Crystal record: NaPbLaBr6 (P3)

NaPbLaBr6 was modelled from NaSrLaBr6 (P3; itself a constructed crystal) by replacing Sr by Pb.

Method
We optimised the atoms and lattice with plane-wave HSE06 in VASP, keeping the symmetry. We then ran G0W0@HSE06 (VASP) on the result. For comparison we relaxed it with r2SCAN (VASP).

Computing times, on virtual CPUs of a shared Intel Xeon server
Method | k-points | One run
HSE06 (VASP) | 2×2×4 | 5.8 min on 6 CPUs
r2SCAN (VASP) | 4×4×6 | 6.2 min on 2 CPUs
r2SCAN+rVV10 (VASP) | 4×4×6 | 13 min on 1 CPU
HSE03 (VASP) | 2×2×3 | 2.8 min on 4 CPUs
G0W0@HSE06 (VASP) | 2×2×4 | 29 min on 16 CPUs
evGW0@r2SCAN (VASP) | 2×2×4 | 8.6 min on 16 CPUs
G0W0+BSE (VASP) | 3×3×5 | 16 min on 16 CPUs
One run is the wall time to compute the 9-atom cell from scratch, at fixed geometry with those k-points, plus any analysis of its bands, orbitals and charges, which differs between methods. Semilocal runs correct the energies, forces and stresses of HSE06 (VASP) for a coarse k-mesh, and a single run's time leaves them out. The time of a method with +BSE in its name includes its semilocal bands and screening, but not the run whose gap it borrows.

The G0W0@HSE06 k-mesh misses a band edge, which was reached by a step of 0.11 eV along the r2SCAN bands. Spin-orbit coupling is left out of the properties listed below, though the crystal holds Pb. The formation energy's elemental references include the Br2 molecule. The HSE06 k-mesh is coarse, which can put its gap about 0.05 eV off.

Properties
Method | Band gap (eV) | Formation energy (eV/atom) | Volume per atom (Å³) | Harmonic-mean hole mass (m_e)
HSE06 | 4.32 | −1.745 | 29.34 | n/a
G0W0@HSE06 | 5.07 | n/a | n/a | n/a
r2SCAN | 3.47 | −1.900 | 29.21 | 1.18

In HSE06 the gap is indirect. The self-consistent evGW0@r2SCAN in the program VASP gives a band gap of 5.67 eV.

Stability
At 0 K, the machine-learned potential PET-MAD-S 1.6 finds no imaginary vibration in a supercell of 72 atoms.

Structure
{"space_group": "P3 (No. 143)", "abc_angstrom": [8.074, 8.074, 4.677], "angles": [90, 90, 120], "sites": [["Na", "1a", 0, 0, 0.0136], ["Br", "3d", 0.3031, 0.3771, 0.7457], ["Br", "3d", 0.3917, 0.0921, 0.2476], ["Pb", "1b", 0.3333, 0.6667, 0.1987], ["La", "1c", 0.6667, 0.3333, 0.7514]]}

Na has 6 Br at 3.06 to 3.07 Å.